Relaxed structures: Fm-3m Pt(110) on Pm-3m NbRh3(110)

2 cells of Pt(110) on 1 of NbRh3(110), with [001] along [001]; the film is strained by −1.9% and −1.9% in the plane and +3.5% along its normal. The learned potential PET-MAD placed the film on the substrate, for up to three pairs of terminations. DFT then relaxed up to 6 Å on each side of the interface, with the rest of the substrate held and the rest of the film rigid, and the same atoms of each slab alone.

The interface (5 Nb, 18 Pt and 15 Rh atoms), relaxed in r2SCAN+rVV10:
38
Lattice="3.8597 0 0 0 5.4584 0 0 0 38.4" pbc="T T F"
Rh 1.931 1.336 6.757
Rh 1.933 4.115 6.758
Nb 0 0.002 7.942
Rh 0.001 2.73 8.048
Rh 1.93 1.363 9.372
Rh 1.929 4.095 9.373
Rh 0.001 0 10.734
Nb 0 2.732 10.7
Rh 1.93 1.365 12.071
Rh 1.93 4.094 12.071
Nb 0 0 13.436
Rh 0 2.729 13.436
Rh 1.93 1.363 14.799
Rh 1.93 4.096 14.799
Rh 0 0.001 16.168
Nb 0 2.731 16.159
Rh 1.93 1.369 17.507
Rh 1.93 4.092 17.507
Nb 0.001 0.002 18.881
Rh 0 2.731 18.853
Pt 1.93 1.368 20.228
Pt 1.93 4.096 20.228
Pt 0.001 0.003 21.662
Pt 0 2.733 21.765
Pt 1.931 1.361 23.133
Pt 1.931 4.106 23.133
Pt 0 0.005 24.56
Pt 0 2.734 24.578
Pt 1.93 1.37 25.999
Pt 1.93 4.099 25.999
Pt 3.859 0.005 27.419
Pt 3.859 2.734 27.419
Pt 1.929 1.369 28.864
Pt 1.929 4.098 28.864
Pt 0.002 0.003 30.37
Pt 0.002 2.732 30.37
Pt 1.933 1.366 31.634
Pt 1.933 4.095 31.634

The slab of Pm-3m NbRh3(110) alone (5 Nb and 15 Rh atoms), relaxed in r2SCAN+rVV10:
20
Lattice="3.8597 0 0 0 5.4584 0 0 0 25.6" pbc="T T F"
Rh 1.931 1.336 6.79
Rh 1.933 4.115 6.791
Nb 0 0.002 7.975
Rh 0.001 2.73 8.081
Rh 1.93 1.363 9.405
Rh 1.929 4.095 9.406
Nb 0 2.732 10.732
Rh 0.001 0 10.767
Rh 1.93 1.365 12.104
Rh 1.93 4.094 12.104
Nb 0 0 13.469
Rh 0 2.729 13.469
Rh 1.93 1.358 14.841
Rh 1.93 4.101 14.841
Rh 0 0 16.231
Nb 0 2.73 16.198
Rh 1.93 1.359 17.659
Rh 1.93 4.1 17.659
Nb 0 0 18.72
Rh 0 2.729 18.823

The strained slab of Fm-3m Pt(110) alone (18 Pt atoms), relaxed in r2SCAN+rVV10:
18
Lattice="3.8597 0 0 0 5.4584 0 0 0 25.6" pbc="T T F"
Pt 1.933 1.371 7.217
Pt 1.933 4.1 7.217
Pt 0.003 0.007 8.48
Pt 0.003 2.736 8.48
Pt 1.933 1.372 9.971
Pt 1.933 4.101 9.971
Pt 0.003 0.008 11.386
Pt 0.003 2.737 11.386
Pt 1.932 1.373 12.805
Pt 1.932 4.102 12.805
Pt 0.002 0.008 14.225
Pt 0.002 2.737 14.225
Pt 1.932 1.372 15.671
Pt 1.932 4.101 15.671
Pt 0.005 0.005 17.176
Pt 0.005 2.734 17.176
Pt 1.936 1.368 18.44
Pt 1.936 4.098 18.44

The interface (5 Nb, 18 Pt and 15 Rh atoms), relaxed in r2SCAN+rVV10:
38
Lattice="3.8597 0 0 0 5.4584 0 0 0 38.4" pbc="T T F"
Nb 0 2.726 6.839
Rh 3.858 5.45 6.757
Rh 1.93 1.375 7.936
Rh 1.928 4.073 7.936
Nb 3.859 0 9.364
Rh 3.859 2.725 9.355
Rh 1.93 1.361 10.729
Rh 1.93 4.092 10.73
Rh 0 0 12.095
Nb 0 2.729 12.095
Rh 1.93 1.365 13.459
Rh 1.93 4.094 13.459
Nb 0 0.002 14.828
Rh 0 2.73 14.81
Rh 1.93 1.363 16.166
Rh 1.93 4.098 16.166
Rh 0 0.002 17.529
Nb 0 2.732 17.544
Rh 1.93 1.368 18.856
Rh 1.93 4.096 18.856
Pt 0 2.733 20.22
Pt 0.001 0.004 20.316
Pt 1.931 1.377 21.688
Pt 1.931 4.09 21.688
Pt 0.001 0.006 23.137
Pt 0.001 2.735 23.12
Pt 1.931 1.374 24.552
Pt 1.931 4.097 24.551
Pt 0 0.007 25.984
Pt 0 2.736 25.984
Pt 1.93 1.371 27.404
Pt 1.93 4.1 27.404
Pt 0 0.006 28.85
Pt 0 2.735 28.85
Pt 1.933 1.368 30.355
Pt 1.933 4.098 30.355
Pt 0.004 0.003 31.619
Pt 0.004 2.732 31.619

The slab of Pm-3m NbRh3(110) alone (5 Nb and 15 Rh atoms), relaxed in r2SCAN+rVV10:
20
Lattice="3.8597 0 0 0 5.4584 0 0 0 25.6" pbc="T T F"
Rh 3.858 5.45 6.791
Nb 0 2.726 6.873
Rh 1.93 1.375 7.971
Rh 1.928 4.073 7.97
Nb 3.859 0 9.399
Rh 3.859 2.725 9.389
Rh 1.93 1.361 10.763
Rh 1.93 4.092 10.764
Rh 0 0 12.129
Nb 0 2.729 12.129
Rh 1.93 1.365 13.493
Rh 1.93 4.094 13.493
Rh 0 2.729 14.845
Nb 0 0.001 14.858
Rh 1.93 1.365 16.189
Rh 1.93 4.094 16.189
Rh 0 0.001 17.515
Nb 0.001 2.73 17.625
Rh 1.93 1.391 18.822
Rh 1.93 4.069 18.822
